Relaxed structures: amorphous SiO2/HfO2 with an oxide layer of 75% Eu and 25% P

Each slab has the added oxide between SiO2 below and HfO2 above. Learned potentials melted, quenched and relaxed it. DFT then relaxed only its middle, for up to 12 steps.

A slab (Eu6Hf24O110P2Si24), relaxed in r2SCAN:
166
Lattice="10.5 0 0 0 10.5 0 0 0 29" pbc="T T F"
O 8.543 4.627 5.132
O 1.223 1.496 5.163
O 0.797 4.043 5.156
O 10.306 6.548 5.154
O 3.434 2.932 5.447
O 5.775 4.204 5.393
O 0.224 9.252 5.492
Si 10.056 5 5.636
Si 1.808 2.898 5.772
Si 1.114 0.074 5.944
Si 7.151 4.893 5.956
O 6.842 6.506 5.988
O 2.092 7.518 5.984
Si 0.482 7.724 6.036
O 2.669 10.062 5.998
O 4.549 8.046 6.294
Si 4.738 3.371 6.35
Si 3.081 8.616 6.632
Si 5.918 7.465 6.925
O 5.706 2.26 7.12
O 0.391 0.531 7.313
O 10.038 4.964 7.268
O 1.788 3.089 7.41
O 7.397 4.171 7.403
O 6.677 8.809 7.407
O 8.363 1.619 7.498
O 4.088 4.281 7.546
O 0.072 7.45 7.612
Si 7.131 2.637 7.887
Si 9.507 0.617 8.12
O 5.611 6.534 8.217
O 2.691 8.867 8.197
O 8.942 9.605 8.225
Si 2.647 4.184 8.282
O 1.87 5.605 8.271
Si 0.286 5.98 8.292
Si 7.537 9.067 8.753
O 6.995 2.733 9.461
O 7.707 7.643 9.492
O 9.82 1.124 9.602
Si 6.44 6.548 9.649
O 2.868 3.621 9.76
O 10.27 5.738 9.803
Si 2.767 8.999 9.806
O 6.725 9.984 9.808
O 4.046 9.941 10.139
O 7.195 5.449 10.466
O 2.952 7.561 10.548
O 1.516 9.66 10.626
O 5.502 7.367 10.753
Si 5.482 10.254 10.847
O 10.236 3.249 10.94
O 5.535 1.358 11.034
Si 6.764 2.384 10.995
Si 9.695 1.74 11.076
Si 2.911 4.2 11.246
Si 10.462 4.832 11.18
O 4.051 5.327 11.472
Si 4.117 6.952 11.503
O 8.146 1.784 11.592
O 1.532 4.915 11.63
O 9.674 8.733 11.675
O 6.212 3.557 11.938
Eu 8.299 7.056 11.866
Si 0.448 9.668 11.906
O 0.051 0.765 12.053
O 3.332 2.923 12.151
O 9.563 5.414 12.339
O 5.42 9.672 12.334
O 3.928 7.463 13.032
Si 6.345 4.532 13.174
O 1.257 9.225 13.323
O 6.463 6.122 13.383
Eu 3.549 9.734 13.502
Si 3.767 2.941 13.696
O 4.922 4.101 14.069
O 7.563 4.064 14.134
O 9.035 7.196 14.223
O 4.34 1.565 14.275
O 2.346 3.48 14.327
O 1.78 5.935 14.832
Eu 0.423 7.897 14.875
Eu 4.504 6.67 15.097
Hf 7.885 5.932 15.238
O 8.568 1.655 15.336
O 3.453 8.677 15.289
Eu 6.438 2.47 15.404
P 1.949 4.539 15.392
O 6.597 7.382 15.789
O 9.763 9.884 15.876
O 7.202 10.199 15.978
P 8.583 0.363 16.08
O 0.719 3.971 16.077
O 3.225 4.583 16.299
O 6.785 4.541 16.427
O 9.208 5.929 16.783
Hf 6.452 8.736 17.326
O 4.698 7.549 17.391
O 0.998 8.206 17.421
O 5.892 2.272 17.522
Eu 3.112 9.286 17.458
O 8.787 0.665 17.628
O 1.395 0.3 17.809
Hf 10.24 4.561 17.845
O 5.123 10.214 17.83
O 1.478 5.692 17.917
O 8.448 8.475 17.877
Hf 10.216 9.596 18.121
Hf 6.626 4.069 18.344
Hf 2.948 4.314 18.343
O 4.849 5.038 18.346
O 8.671 3.38 18.394
O 1.105 3.257 18.771
O 3.508 2.509 18.942
Hf 5.144 1.227 19.201
Hf 4.779 6.832 19.305
Hf 1.338 7.068 19.346
O 3.09 8 19.349
O 6.484 7.956 19.255
Hf 1.699 1.458 19.363
Hf 8.3 1.631 19.441
Hf 8.419 7.146 19.446
O 10.017 5.69 19.635
O 7.004 5.567 19.743
O 10.207 8.284 19.711
O 3.289 0.233 19.837
O 6.896 0.221 19.81
O 10.19 0.554 19.783
O 6.602 2.701 19.844
O 3.049 5.542 19.923
O 1.467 1.49 21.476
O 4.973 1.486 21.471
O 8.478 1.487 21.471
O 1.476 6.742 21.485
O 4.982 6.741 21.476
O 8.477 6.74 21.48
O 1.474 4.216 21.674
O 4.977 4.213 21.661
O 8.476 4.212 21.67
O 1.472 9.462 21.677
O 4.973 9.461 21.67
O 8.476 9.459 21.672
Hf 3.223 0.079 21.959
Hf 6.725 0.075 21.953
Hf 10.223 0.079 21.96
Hf 3.227 5.332 21.96
Hf 6.727 5.33 21.958
Hf 10.224 5.331 21.966
Hf 1.473 2.743 23.06
Hf 4.975 2.744 23.052
Hf 8.474 2.739 23.057
Hf 1.474 7.995 23.07
Hf 4.976 7.992 23.063
Hf 8.474 7.992 23.066
O 6.725 1.447 23.422
O 10.22 1.448 23.433
O 3.223 1.451 23.427
O 3.233 6.7 23.435
O 6.726 6.697 23.436
O 10.224 6.699 23.442
O 3.228 3.892 23.482
O 6.722 3.889 23.483
O 10.222 3.89 23.49
O 3.224 9.143 23.49
O 6.724 9.141 23.486
O 10.222 9.143 23.494

A slab (Eu6Hf24O110P2Si24), relaxed in r2SCAN:
166
Lattice="10.5 0 0 0 10.5 0 0 0 30" pbc="T T F"
O 4.267 8.167 5.437
O 5.078 5.465 5.491
O 4.216 2.88 5.566
O 3.462 0.288 5.68
O 9.48 2.924 5.877
O 6.843 3.628 5.93
O 1.594 2.156 5.96
Si 5.203 6.975 6.116
O 1.657 8.867 6.076
Si 3.172 1.799 6.237
Si 5.261 3.991 6.191
O 6.788 7.422 6.219
Si 3.259 9.254 6.188
O 10.28 0.239 6.313
O 8.656 5.58 6.4
O 9.494 8.159 6.449
Si 0.085 1.847 6.509
Si 8.335 3.964 6.504
Si 0.212 9.227 6.8
Si 8.275 7.118 6.88
O 4.516 6.729 7.556
O 3.427 1.845 7.848
O 4.916 3.97 7.803
O 3.715 9.208 7.758
O 0.013 2.103 8.11
O 8.313 3.641 8.085
O 0.502 9.185 8.418
O 8.092 7.309 8.501
Si 3.869 7.798 8.556
Si 4.4 2.756 8.776
Si 9.313 2.744 8.978
O 2.362 7.375 8.984
O 5.733 1.923 9.171
Si 1.145 8.252 9.571
O 8.36 1.689 9.787
O 10.174 3.785 9.907
Si 8.733 7.197 9.99
O 10.361 7.369 10.022
O 3.616 3.319 10.07
O 4.443 8.031 10.07
Si 6.863 2.075 10.338
O 8.362 5.754 10.619
O 1.975 9.06 10.735
O 6.991 3.607 10.826
O 8.068 8.333 10.918
Si 3.532 8.747 11.254
Si 0.178 4.123 11.398
O 6.339 1.251 11.624
Si 3.09 3.211 11.591
O 4.367 10.076 11.56
O 1.473 3.18 11.677
Si 7.905 4.624 11.681
O 0.645 5.607 11.919
O 3.694 1.892 12.302
O 9.293 3.889 12.27
Si 4.964 0.811 12.37
O 3.629 4.488 12.455
Si 8.066 8.265 12.553
O 3.352 7.959 12.658
O 7.027 5.124 12.902
O 9.145 7.056 12.954
O 6.617 7.698 13.043
Si 0.071 6.383 13.249
O 8.521 9.623 13.193
O 0.042 1.659 13.836
O 0.994 7.625 13.817
O 5.219 0.685 13.945
Si 6.473 6.31 13.878
P 3.968 4.668 13.994
O 4.884 5.896 14.015
Si 2.52 8.399 14.004
O 2.191 9.988 14.021
Eu 10.22 10.16 14.414
O 4.627 3.392 14.489
O 0.024 5.301 14.484
O 2.707 4.973 14.745
Hf 10.189 3.246 14.817
O 8.237 3.377 14.87
Eu 3.216 1.329 15.005
O 7.124 6.366 15.308
Eu 6.624 1.945 15.361
O 3.015 7.815 15.397
O 1.613 2.619 15.873
O 8.281 0.391 15.956
Eu 1.524 6.365 16.127
O 0.645 9.587 16.361
Eu 8.16 4.964 16.595
O 4.675 1.632 16.686
O 9.881 3.406 16.834
O 9.959 6.63 17.023
O 6.494 3.513 17.115
Hf 1.101 3.023 17.726
O 6.177 9.814 17.734
Hf 8.088 10.126 17.703
Si 0.892 9.975 17.871
O 1.368 4.96 18.061
Hf 4.981 2.863 18.213
O 2.207 0.38 18.281
O 10.101 0.449 18.304
O 3.016 2.983 18.572
O 8.453 8.314 18.778
O 0.635 8.616 18.773
O 8.65 5.146 18.868
O 4.526 5.301 18.905
Hf 9.944 6.812 18.942
O 3.203 8.346 18.891
Hf 4.725 9.59 19.055
O 7.886 1.045 19.169
O 5.625 7.669 19.361
O 4.83 1.175 19.465
O 0.843 2.455 19.822
P 5.011 6.345 19.891
O 6.294 3.212 19.983
Eu 2.396 4.751 20.119
Hf 9.866 1.054 20.235
Hf 2.621 1.323 20.223
O 1.032 6.654 20.287
Hf 1.939 8.502 20.384
Hf 7.741 4.537 20.465
Hf 7.487 8.264 20.528
Hf 6.616 1.3 20.634
O 6.152 9.814 20.591
O 0.988 10.42 20.642
O 6.219 5.915 20.719
O 3.81 6.575 20.864
O 8.73 6.602 20.925
O 3.487 9.974 20.884
O 8.773 2.808 20.973
O 8.778 9.915 21.005
O 3.471 2.937 21.053
O 2.309 1.225 22.579
O 7.559 1.222 22.58
O 2.309 4.723 22.581
O 7.557 4.724 22.581
O 2.309 8.224 22.579
O 7.56 8.22 22.579
O 4.837 1.224 22.78
O 10.089 1.221 22.779
O 4.837 4.727 22.78
O 10.087 4.718 22.78
O 4.838 8.224 22.778
O 10.088 8.221 22.777
Hf 3.727 2.975 23.064
Hf 8.976 2.969 23.065
Hf 3.726 6.476 23.065
Hf 8.977 6.471 23.064
Hf 3.727 9.973 23.064
Hf 8.977 9.972 23.064
Hf 1.065 1.219 24.167
Hf 6.312 1.222 24.167
Hf 1.063 4.718 24.167
Hf 6.312 4.724 24.168
Hf 1.062 8.22 24.166
Hf 6.314 8.222 24.166
O 2.361 2.971 24.537
O 7.607 2.971 24.536
O 2.361 6.474 24.538
O 7.611 6.475 24.539
O 2.361 9.972 24.537
O 7.609 9.975 24.536
O 5.167 2.976 24.592
O 10.419 2.969 24.592
O 5.17 6.476 24.591
O 10.42 6.47 24.589
O 5.169 9.972 24.591
O 10.419 9.97 24.591

A slab (Eu6Hf24O110P2Si24), relaxed in r2SCAN:
166
Lattice="10.5 0 0 0 10.5 0 0 0 30" pbc="T T F"
O 6.141 0.869 5.401
O 4.824 8.987 5.522
O 6.362 3.542 5.628
O 5.346 5.989 5.579
O 8.602 1.873 5.688
O 3.577 0.885 6.021
Si 7.016 2.098 6.028
Si 4.957 0.007 6.129
O 0.947 1.643 6.162
O 10.083 3.88 6.151
O 9.335 6.486 6.212
Si 5.143 7.518 6.189
O 1.465 5.712 6.255
Si 9.977 2.309 6.497
Si 5.979 4.816 6.557
Si 10.425 5.354 6.707
O 6.708 7.78 6.669
Si 2.174 0.802 6.842
O 1.809 9.721 6.814
Si 7.979 6.825 7.087
O 3.753 7.246 7.052
O 7.331 5.355 7.277
Si 2.366 6.455 7.406
O 6.782 2.084 7.64
O 5.356 10.391 7.727
O 5.014 4.557 7.838
O 9.706 1.882 8.043
O 1.222 7.476 7.951
Si 1.21 9.049 8.161
O 10.347 5.186 8.323
O 2.41 1.189 8.438
O 8.545 7.534 8.407
O 10.334 9.829 8.436
Si 6.513 0.741 8.498
O 2.702 5.34 8.533
O 7.905 10.429 8.516
Si 9.359 0.531 8.877
Si 4.13 4.897 9.154
O 2.198 9.319 9.43
Si 2.53 0.347 9.849
Si 10.043 5.337 9.917
O 6.232 1.148 9.998
Si 8.336 7.596 9.966
O 4.664 6.122 10.115
O 3.995 3.626 10.166
O 9.395 0.963 10.437
O 8.624 6.048 10.363
O 6.91 8.177 10.436
O 0.723 6.284 10.496
O 3.909 0.364 10.647
O 9.452 8.567 10.646
O 1.432 0.845 10.917
O 9.987 4.02 10.879
Si 5.324 0.81 11.273
Si 0.005 0.961 11.604
Si 4.372 6.358 11.718
Si 4.122 3.399 11.8
O 2.799 6.776 11.904
Si 1.207 6.483 12.025
Si 6.543 8.552 11.983
O 5.227 2.208 12.07
O 5.989 10.075 12.105
O 5.406 7.449 12.35
Si 9.577 8.696 12.256
O 4.644 4.888 12.418
Si 10.196 3.933 12.515
O 10.489 2.26 12.586
O 2.827 3.096 12.627
O 10.086 10.219 12.627
O 0.206 7.615 12.716
O 0.893 5.072 12.823
O 8.014 8.457 12.799
O 9.104 4.051 13.685
Eu 3.057 4.377 14.533
O 3.297 6.689 14.503
O 1.996 8.888 14.632
O 4.572 8.85 14.831
Eu 9.922 1.989 14.921
P 3.253 8.102 15.061
O 1.204 3.161 15.179
O 4.701 3.233 15.745
Eu 8.127 5.179 16.038
O 9.355 3.321 16.491
O 2.436 5.099 16.528
O 10.023 0.432 16.551
O 5.863 1.149 16.631
O 3.081 8.097 16.645
Eu 0.857 9.07 16.574
O 3.288 1.334 16.695
P 4.629 2.07 16.694
O 10.03 5.981 16.674
O 6.629 6.753 16.694
Hf 0.714 4.218 16.844
Eu 5.707 8.878 16.778
O 7.416 9.924 18.156
O 4.698 2.479 18.287
O 1.072 2.566 18.32
O 8.101 4.983 18.358
O 4.865 5.122 18.441
Eu 2.983 6.348 18.353
O 0.854 7.781 18.408
O 1.325 10.387 18.369
Hf 9.951 1.182 18.491
O 4.925 7.779 18.542
O 8.135 2.086 18.645
O 4.592 10.375 18.555
O 0.987 5.148 18.653
O 8.209 7.529 18.668
Hf 2.901 1.046 18.822
Hf 6.383 0.996 18.845
Hf 6.449 6.323 18.8
Hf 9.82 6.347 18.904
O 9.757 10.13 19.769
Hf 8.134 3.667 20.031
Hf 4.689 3.868 20.02
Hf 1.139 8.979 20.047
Hf 8.03 8.996 19.998
Hf 1.152 3.766 20.114
Hf 4.592 9.003 20.122
O 2.936 4.813 20.194
O 6.483 4.878 20.337
O 9.775 4.873 20.34
O 2.845 10.178 20.325
O 2.886 2.333 20.389
O 10 2.332 20.422
O 6.296 2.364 20.444
O 2.846 7.691 20.404
O 6.365 10.184 20.414
O 6.396 7.61 20.517
O 9.963 7.653 20.54
O 4.631 3.518 22.149
O 8.139 3.515 22.148
O 1.136 8.764 22.146
O 4.631 8.767 22.146
O 8.139 8.765 22.143
O 1.137 3.515 22.151
O 1.14 0.988 22.341
O 4.639 0.992 22.34
O 8.14 0.99 22.342
O 1.141 6.237 22.342
O 4.638 6.241 22.341
O 8.141 6.239 22.336
Hf 2.889 2.109 22.634
Hf 6.39 2.107 22.632
Hf 9.891 2.106 22.634
Hf 2.889 7.358 22.632
Hf 6.391 7.357 22.627
Hf 9.891 7.356 22.629
Hf 1.14 4.771 23.735
Hf 4.639 4.774 23.732
Hf 8.141 4.773 23.729
Hf 1.139 10.02 23.731
Hf 4.638 10.023 23.73
Hf 8.14 10.019 23.729
O 2.888 3.482 24.105
O 6.388 3.482 24.1
O 9.89 3.479 24.104
O 2.887 8.731 24.102
O 6.389 8.731 24.095
O 9.889 8.728 24.098
O 2.89 0.673 24.16
O 6.389 0.671 24.159
O 9.89 0.669 24.16
O 2.892 5.924 24.162
O 6.392 5.922 24.156
O 9.888 5.922 24.158

A slab (Eu6Hf24O110P2Si24), relaxed in r2SCAN:
166
Lattice="10.5 0 0 0 10.5 0 0 0 30" pbc="T T F"
O 1.266 4.502 5.463
O 9.204 5.132 5.64
O 0.423 7.21 5.572
O 2.024 1.841 5.789
O 6.231 4.824 5.828
O 7.524 7.031 5.897
O 1.295 9.807 5.856
Si 0.225 5.643 6.028
O 9.134 9.117 6.011
O 6.347 9.361 5.978
O 3.734 3.728 6.172
Si 7.704 5.474 6.234
Si 2.143 3.384 6.292
Si 0.193 8.676 6.296
O 3.873 10.435 6.38
Si 2.305 0.413 6.522
Si 7.675 8.526 6.458
Si 4.957 4.532 6.856
Si 5.14 9.681 7.053
O 4.251 5.845 7.495
O 0.579 5.734 7.621
O 1.551 3.405 7.834
O 7.866 5.01 7.783
O 4.654 8.32 7.792
O 0.396 8.59 7.888
O 2.048 0.667 8.106
O 5.615 3.677 8.073
O 7.579 8.41 8.084
O 5.914 10.472 8.255
O 7.849 2.363 8.522
Si 7.139 3.821 8.602
Si 4.088 7.032 8.582
Si 1.022 4.642 8.746
O 2.556 7.418 8.933
Si 7.001 9.549 9.078
Si 1.189 8.236 9.236
O 8.18 0.04 9.593
Si 1.771 0.796 9.682
O 10.295 4.078 9.686
O 2.283 4.678 9.802
O 4.954 6.466 9.833
Si 7.789 1.565 9.945
O 1.617 9.668 10.01
O 6.983 4.51 10.053
O 0.201 7.322 10.123
O 0.41 1.523 10.168
O 2.856 1.95 10.233
O 6.381 8.898 10.446
Si 5.622 5.192 10.617
O 6.338 1.679 10.668
Si 3.061 3.519 10.706
O 4.6 3.959 10.723
Si 10.209 2.858 10.788
O 8.716 2.317 11.014
Si 10.261 6.89 11.634
O 8.762 6.214 11.663
O 6.08 5.782 12.04
O 0.869 5.807 12.086
Si 6.316 9.057 12.065
Si 6.121 1.454 12.264
O 0.167 3.308 12.27
O 2.635 3.773 12.264
O 4.489 1.173 12.44
O 6.872 0.009 12.544
Si 7.479 6.353 12.638
O 10.245 8.158 12.586
O 4.753 8.985 12.605
Si 1.238 4.424 12.84
O 2.319 10.157 12.83
O 7.15 7.943 12.873
Si 3.861 10.304 13.094
O 6.405 2.5 13.427
Eu 0.681 9.376 13.996
O 7.653 5.61 14.058
O 1.375 4.704 14.394
O 4.261 10.497 14.67
Eu 4.672 2.33 14.812
O 4.816 4.566 15.397
O 2.201 8.359 15.427
Eu 4.464 8.434 15.634
O 2.522 2.483 15.701
Hf 6.629 5.352 15.672
O 9.826 8.591 15.884
O 1.197 0.266 16.005
Eu 2.543 5.107 16.181
O 6.742 7.28 16.203
P 1.504 1.688 16.523
O 0.185 2.443 16.622
O 5.832 1.74 16.744
O 7.775 4.229 16.81
O 3.984 6.752 17.039
Hf 1.019 8.734 17.034
O 7.467 10.453 17.032
Hf 8.237 8.366 17.217
O 5.012 9.819 17.23
Eu 8.653 2.079 17.413
O 1.091 6.761 17.411
P 6.024 0.413 17.476
O 2.145 1.527 17.908
O 9.782 9.364 18.232
O 8.951 6.747 18.281
O 2.91 4.54 18.363
O 9.902 4.357 18.744
O 5.904 5.051 18.66
Hf 7.9 5.084 18.747
O 2.205 9.44 18.663
Hf 4.245 6.165 18.895
O 7.021 8.476 18.866
O 6.002 0.677 19.007
Hf 0.339 6.254 19.167
O 7.831 3.002 19.26
O 9.582 1.265 19.47
Hf 2.426 0.919 19.755
O 2.357 6.525 19.757
O 4.491 7.855 19.985
O 3.741 2.382 20.082
Hf 9.627 9.824 20.125
Eu 5.799 3.192 20.213
O 0.318 7.951 20.2
Hf 5.929 9.366 20.174
O 1.169 2.452 20.318
Hf 9.738 3.158 20.342
Hf 2.51 4.016 20.257
Hf 2.438 8.437 20.376
O 3.962 10.223 20.71
O 0.67 4.896 20.789
O 4.279 4.924 20.764
O 7.931 4.97 20.752
O 1.01 10.304 20.82
O 7.74 10.137 20.852
O 2.518 3.736 22.404
O 6.021 3.728 22.407
O 9.518 3.731 22.404
O 2.513 8.982 22.404
O 6.019 8.979 22.409
O 9.509 8.982 22.407
O 2.518 1.006 22.606
O 6.018 1.003 22.613
O 9.516 1.007 22.608
O 2.516 6.259 22.59
O 6.015 6.253 22.598
O 9.513 6.256 22.594
Hf 0.764 5.141 22.882
Hf 4.264 5.139 22.888
Hf 7.765 5.137 22.888
Hf 0.765 10.392 22.893
Hf 4.266 10.392 22.9
Hf 7.767 10.389 22.901
Hf 2.518 2.478 23.99
Hf 6.02 2.474 23.994
Hf 9.52 2.477 23.992
Hf 2.514 7.722 23.983
Hf 6.016 7.72 23.988
Hf 9.514 7.721 23.986
O 0.769 1.326 24.421
O 4.267 1.326 24.427
O 7.769 1.324 24.429
O 0.767 3.767 24.355
O 4.265 3.766 24.36
O 7.77 3.765 24.363
O 0.766 6.571 24.41
O 4.262 6.571 24.414
O 7.765 6.569 24.415
O 0.761 9.011 24.358
O 4.261 9.01 24.362
O 7.763 9.009 24.368

A slab (Eu6Hf24O110P2Si24), relaxed in r2SCAN:
166
Lattice="10.5 0 0 0 10.5 0 0 0 30" pbc="T T F"
O 4.432 2.27 5.445
O 1.666 3.479 5.562
O 6.175 0.134 5.73
O 9.395 3.806 5.789
O 7.003 2.709 5.863
O 8.606 9.774 6.114
Si 5.783 1.675 6.172
Si 3.135 2.977 6.178
O 7.207 5.324 6.405
O 6.801 7.912 6.387
O 0.163 8.031 6.437
Si 0.353 3.848 6.513
Si 7.929 3.869 6.515
Si 7.053 9.508 6.556
O 0.58 0.2 6.67
O 3.737 4.37 6.743
O 2.503 6.864 6.89
Si 10.016 9.482 6.853
O 0.433 5.36 7.13
O 2.725 1.775 7.183
Si 6.63 6.561 7.292
Si 0.928 6.899 7.343
Si 3.577 5.791 7.489
O 5.041 6.431 7.58
Si 1.262 1.297 7.673
O 0.365 2.667 7.66
O 5.627 1.62 7.806
O 8.175 3.65 8.102
O 6.676 9.743 8.129
O 9.646 9.429 8.421
O 7.392 6.573 8.736
Si 6.426 0.661 8.864
O 2.892 5.455 8.92
O 0.65 7.372 8.898
O 1.536 0.612 9.102
O 7.923 1.244 9.127
Si 8.245 2.806 9.466
Si 10.219 8.502 9.644
O 5.035 4.56 10.028
O 5.647 0.391 10.246
Si 7.392 7.283 10.197
O 9.661 2.802 10.253
Si 3.449 4.83 10.323
O 3.498 9.377 10.275
O 8.867 7.961 10.412
O 6.102 8.292 10.431
Si 2.068 10.235 10.369
O 7.176 3.352 10.575
O 0.815 9.225 10.62
O 2.598 3.493 10.732
Si 5.046 9.486 10.817
Si 6.298 4.61 11.066
O 7.176 5.974 11.123
O 2.403 0.863 11.477
O 3.489 5.867 11.604
O 9.238 0.506 11.689
Si 9.71 2.037 11.688
Si 2.256 2.421 11.937
O 0.65 2.451 12.392
O 5.121 9.693 12.454
O 5.593 4.619 12.553
O 8.731 2.634 12.85
Si 4.544 5.824 12.865
O 5.381 7.21 13.085
O 3.142 2.725 13.199
Eu 7.795 0.51 13.332
O 10.208 4.892 13.68
Si 4.791 8.624 13.663
O 3.167 8.281 13.798
O 5.99 2.335 14.177
O 3.691 5.701 14.261
O 0.256 8.958 14.331
O 8.209 8.994 14.26
Hf 9.933 3.051 14.454
Si 2.831 7.024 14.793
Si 10.454 5.742 15.01
O 1.347 6.545 15.018
P 9.463 8.519 14.989
O 9.179 1.112 15.05
O 5.341 9.179 15.063
Eu 3.674 2.316 15.221
O 8.039 3.688 15.166
O 9.354 6.96 15.19
O 1.177 2.267 15.293
P 6.656 3.08 15.334
Eu 0.982 0.088 15.778
O 3.247 0.225 16.141
O 5.823 4.197 16.062
O 10.486 4.517 16.121
O 3.429 7.441 16.235
O 9.53 9.165 16.419
O 6.729 2.064 16.488
O 2.889 3.857 16.594
Eu 8.164 0.381 17.048
Hf 4.453 9.223 16.971
Hf 1.133 3.167 17.345
Eu 4.265 5.549 17.256
O 0.843 1.211 17.705
O 8.891 2.465 17.843
Hf 7.371 3.8 17.883
O 8.484 5.368 17.927
O 5.449 7.592 17.878
O 5.856 10.358 17.904
O 3.061 9.057 18.564
O 2.63 5.91 18.831
O 2.38 2.897 18.937
O 5.863 5.148 18.908
O 9.153 0.164 19.031
O 6.08 2.441 19.046
O 9.386 7.586 19.216
O 0.158 4.002 19.28
Eu 2.218 0.625 19.512
Hf 9.304 5.647 19.688
Hf 6.058 7.354 19.721
Hf 6.025 0.465 19.846
Hf 9.36 2.172 19.783
Hf 2.326 7.7 19.863
O 8.059 3.846 19.967
O 7.006 9.082 20.034
Hf 2.121 4.469 20.135
O 0.904 9.117 20.219
Hf 9.392 9.171 20.256
O 4.254 0.962 20.538
Hf 5.852 3.857 20.45
O 0.531 1.518 20.64
O 3.986 3.989 20.644
O 0.817 6.287 20.571
O 7.577 6.387 20.625
O 4.202 7.227 20.575
O 7.675 1.321 20.671
O 2.401 5.153 22.189
O 5.9 5.156 22.187
O 9.409 5.154 22.189
O 2.402 10.403 22.188
O 5.903 10.407 22.188
O 9.409 10.403 22.189
O 2.401 2.431 22.384
O 5.898 2.434 22.381
O 9.399 2.431 22.386
O 2.398 7.681 22.388
O 5.898 7.683 22.385
O 9.395 7.68 22.387
Hf 0.65 1.318 22.672
Hf 4.149 1.32 22.672
Hf 7.648 1.321 22.673
Hf 0.647 6.568 22.675
Hf 4.147 6.571 22.674
Hf 7.646 6.57 22.675
Hf 2.401 3.905 23.773
Hf 5.899 3.905 23.772
Hf 9.402 3.905 23.773
Hf 2.399 9.155 23.774
Hf 5.899 9.156 23.773
Hf 9.399 9.154 23.774
O 0.651 5.199 24.148
O 4.149 5.201 24.146
O 7.65 5.199 24.144
O 0.651 10.448 24.146
O 7.651 10.45 24.143
O 4.148 10.45 24.145
O 0.65 2.759 24.196
O 4.151 2.759 24.198
O 7.647 2.76 24.197
O 0.646 8.008 24.198
O 4.149 8.01 24.199
O 7.644 8.009 24.201
